Relaxed surfaces of PtCa18Mg5O24 (P1)

Miller indices refer to the conventional cell with roughly a = 7.3 Å, b = 8.9 Å, c = 9.8 Å, alpha = 77.1°, beta = 98.2°, gamma = 90.8°. A slab's termination, or an adsorbate's site, needn't be the most stable one. Unless it was free, the lattice is the bulk crystal's, which may come from another functional.

A (012) slab (54 Ca, 15 Mg, 72 O and 3 Pt atoms), relaxed in r2SCAN with the first 48 atoms held:
144
Lattice="7.462 0 0 1.376 17.9224 0 0 0 26.8534" pbc="T T F"
Ca 0.729 5.179 12.205
O 2.943 5.949 12.175
Ca 5.162 6.737 12.222
O 7.41 7.451 12.167
Ca 2.201 8.185 12.221
O 4.429 8.973 12.155
Ca 6.652 9.738 12.214
O 4.474 1.54 12.288
Ca 6.701 2.238 12.305
O 1.477 2.933 12.296
Ca 3.696 3.718 12.263
O 1.424 10.391 12.342
Ca 3.66 11.21 12.303
O 5.894 12.029 12.273
O 8.823 17.902 12.322
Ca 2.252 0.752 12.351
O 5.95 4.499 12.359
Ca 8.118 12.712 12.387
Ca 5.141 14.232 12.386
Ca 2.122 15.647 12.384
O 4.358 16.447 12.44
Ca 6.591 17.191 12.396
O 2.899 13.434 12.457
O 7.361 14.954 12.569
Mg 5.946 4.473 14.444
O 2.152 0.677 14.647
Ca 1.448 2.956 14.65
O 3.827 3.704 14.648
O 0.635 5.17 14.627
Ca 2.966 5.942 14.631
O 5.196 6.579 14.62
Ca 7.4 7.423 14.615
O 2.172 8.268 14.595
Ca 4.419 9 14.604
O 6.71 9.682 14.588
Mg 1.376 10.314 14.559
O 3.711 11.27 14.613
Ca 5.985 11.994 14.612
O 8.364 12.229 14.62
Mg 2.666 13.239 14.613
O 5.308 14.468 14.639
O 1.946 15.402 14.635
Mg 4.604 16.652 14.642
O 6.365 17.684 14.627
Ca 8.742 17.865 14.649
Mg 4.561 1.692 14.698
O 6.584 2.417 14.662
Pt 7.358 14.939 14.674
Ca 2.238 0.747 7.599
O 4.49 1.482 7.632
Ca 6.73 2.232 7.604
Ca 5.128 14.169 7.647
Ca 2.127 15.664 7.624
Ca 6.606 17.155 7.614
O 1.375 17.897 7.601
O 1.502 2.938 7.708
Ca 3.716 3.744 7.677
O 5.963 4.513 7.665
O 1.4 10.439 7.705
Ca 3.655 11.201 7.717
O 5.871 12.004 7.715
Ca 8.093 12.699 7.663
O 2.881 13.435 7.681
O 7.359 14.932 7.737
O 4.361 16.414 7.669
Ca 0.743 5.179 7.78
Ca 5.169 6.765 7.792
Ca 2.191 8.187 7.796
Ca 6.618 9.774 7.803
O 2.954 5.973 7.893
O 7.409 7.475 7.909
O 4.408 8.978 7.927
Mg 7.363 14.923 9.811
O 2.22 0.819 9.935
O 6.775 2.223 9.926
Mg 1.445 2.844 9.927
O 3.746 3.799 9.947
Ca 4.473 1.516 9.961
Ca 6.035 4.508 9.98
O 0.955 4.765 9.968
Mg 2.733 5.755 9.984
O 5.372 6.926 9.988
Pt 7.404 7.463 10.022
O 1.974 7.984 9.986
Mg 4.638 9.209 10.008
O 6.42 10.209 9.984
Ca 1.329 10.422 10.014
O 3.59 11.153 9.984
Mg 5.966 12.144 10.027
O 8.008 12.855 9.989
Ca 2.87 13.422 10.013
O 5.247 14.153 9.982
O 2.041 15.615 9.971
Ca 4.388 16.406 9.996
O 6.625 17.018 9.96
Ca 8.828 17.881 9.974
O 2.904 13.418 16.826
O 7.363 14.922 16.813
O 4.365 16.452 16.834
O 4.441 9.018 16.938
Ca 6.7 9.71 16.941
Ca 3.643 11.199 16.9
Ca 8.153 12.646 16.87
Ca 5.12 14.211 16.885
Ca 2.154 15.635 16.877
Ca 6.57 17.193 16.867
Ca 2.249 0.76 16.971
O 4.465 1.582 16.967
Ca 6.664 2.231 17.011
O 5.956 4.497 16.975
Ca 0.733 5.197 17.039
O 2.961 6.015 17.02
Ca 5.19 6.762 17.013
O 7.395 7.425 16.999
Ca 2.175 8.211 17.03
O 1.442 10.388 16.961
O 5.912 11.976 16.958
O 8.818 17.849 16.958
O 1.454 2.958 17.056
Ca 3.68 3.77 17.063
Pt 5.811 4.492 18.993
Mg 5.957 11.96 19.036
Mg 8.671 17.714 19.038
Mg 4.651 9.255 19.089
Mg 1.135 2.699 19.156
O 0.381 4.756 19.236
Mg 3.26 6.328 19.196
O 6.556 9.954 19.223
O 3.754 11.122 19.226
O 8.097 12.661 19.22
O 5.163 14.039 19.222
O 2.099 15.795 19.224
O 6.627 17.113 19.208
O 2.356 0.909 19.274
O 6.901 1.697 19.265
O 3.822 4.275 19.314
O 4.969 7.324 19.283
O 1.986 7.976 19.312
Ca 1.386 10.369 19.343
Ca 2.957 13.35 19.276
Ca 7.342 14.872 19.302
Ca 4.327 16.542 19.295
Ca 4.606 1.535 19.38
Ca 7.274 7.271 19.409

A (012) slab (54 Ca, 15 Mg, 72 O and 3 Pt atoms), relaxed in r2SCAN with the first 48 atoms held:
144
Lattice="7.462 0 0 1.376 17.9224 0 0 0 27.0801" pbc="T T F"
Mg 5.897 11.94 12.155
O 2.286 0.816 12.324
Ca 4.56 1.54 12.323
O 6.939 1.774 12.331
Mg 1.241 2.785 12.324
O 0.521 4.947 12.346
O 4.94 7.229 12.338
O 8.048 12.638 12.338
Ca 2.917 13.41 12.342
O 5.147 14.047 12.33
Ca 7.351 14.891 12.326
O 2.123 15.736 12.306
Ca 4.37 16.468 12.315
O 6.661 17.15 12.299
Mg 8.789 17.782 12.27
O 3.883 4.014 12.35
Pt 5.933 4.484 12.385
Mg 3.179 6.198 12.352
Ca 7.317 7.411 12.36
O 2.103 8.145 12.358
Mg 4.512 9.16 12.409
O 6.535 9.885 12.373
Ca 1.399 10.424 12.361
O 3.778 11.172 12.359
O 1.469 2.963 14.531
O 5.936 4.465 14.523
O 2.955 5.987 14.512
Ca 2.222 0.732 14.62
Ca 6.717 2.192 14.561
Ca 3.688 3.75 14.578
Ca 0.727 5.198 14.577
Ca 5.178 6.751 14.57
O 4.42 9.043 14.629
O 4.376 16.476 14.644
O 4.476 1.513 14.715
O 7.412 7.405 14.698
Ca 2.186 8.224 14.659
Ca 6.644 9.726 14.744
Ca 3.667 11.245 14.743
Ca 8.11 12.66 14.74
O 7.349 14.916 14.678
Ca 2.154 15.687 14.708
Ca 6.603 17.174 14.661
O 1.379 17.869 14.652
O 1.425 10.447 14.813
O 2.884 13.46 14.797
Ca 5.117 14.204 14.753
O 5.887 11.967 14.925
Ca 6.042 12.001 7.543
Ca 4.357 9.115 7.617
O 5.249 14.722 7.635
Ca 8.709 17.73 7.583
O 2.032 0.541 7.679
Ca 1.431 2.905 7.675
Ca 3.003 5.892 7.705
Ca 7.379 7.384 7.655
O 2.142 8.339 7.686
O 6.672 9.662 7.688
O 3.804 11.426 7.664
O 8.33 12.145 7.686
O 1.799 15.205 7.722
O 6.408 17.796 7.677
O 6.601 2.52 7.814
O 3.804 3.667 7.789
O 0.668 5.154 7.764
O 5.227 6.458 7.756
Mg 2.555 13.162 7.787
Mg 4.696 16.807 7.788
Mg 4.695 1.8 7.923
Mg 5.986 4.489 7.902
Mg 1.231 10.229 7.882
Pt 7.228 14.943 7.97
O 4.4 9.018 9.931
Ca 8.108 12.624 9.943
O 2.868 13.406 9.919
Ca 5.077 14.201 9.886
Ca 2.187 15.664 9.913
O 4.409 16.465 9.897
Ca 2.212 0.752 9.991
O 4.479 1.58 10.008
O 7.394 7.45 10.018
Ca 6.602 9.69 10.018
O 1.406 10.389 9.995
Ca 3.665 11.205 9.955
O 5.898 11.983 10.035
O 7.383 14.919 9.974
Ca 6.623 17.248 9.951
O 1.372 17.839 9.991
Ca 6.732 2.238 10.115
Ca 3.691 3.773 10.122
Ca 0.725 5.195 10.099
O 2.941 5.993 10.143
Ca 5.163 6.752 10.097
Ca 2.2 8.201 10.056
O 1.478 2.966 10.153
O 5.941 4.498 10.226
O 2.326 0.681 16.992
Mg 4.474 1.463 16.971
O 6.651 2.206 16.968
Ca 1.494 2.95 16.96
O 3.714 3.668 16.96
Ca 5.934 4.45 16.96
O 0.696 5.294 16.963
Ca 2.951 6.004 16.959
O 5.238 6.701 16.964
Mg 7.387 7.341 16.965
O 2.22 8.269 16.98
Ca 4.511 9.003 16.969
O 6.889 9.26 16.974
Mg 1.205 10.251 16.975
O 3.845 11.462 17.002
Pt 5.889 11.963 17.03
O 7.933 12.467 17.001
Mg 3.108 13.661 16.997
O 4.884 14.67 16.988
Ca 7.264 14.894 16.997
O 2.079 15.611 17.012
Mg 4.432 16.6 17.028
O 6.487 17.284 17.006
Ca 8.812 17.895 16.989
O 1.434 10.443 19.065
O 5.891 11.953 19.149
O 2.885 13.457 19.089
O 4.463 1.509 19.153
O 7.436 7.413 19.212
Ca 6.681 9.659 19.171
Ca 3.649 11.24 19.199
Ca 8.133 12.66 19.203
Ca 5.097 14.246 19.192
O 4.348 16.487 19.248
O 7.445 0.003 19.315
Ca 2.242 0.746 19.309
Ca 6.682 2.231 19.303
O 1.468 2.984 19.273
Ca 3.713 3.717 19.291
O 5.942 4.47 19.297
Ca 0.719 5.232 19.316
O 2.965 5.969 19.272
Ca 5.207 6.718 19.307
Ca 2.188 8.219 19.253
O 4.438 8.984 19.278
O 7.337 14.922 19.294
Ca 2.127 15.682 19.285
Ca 6.569 17.203 19.31
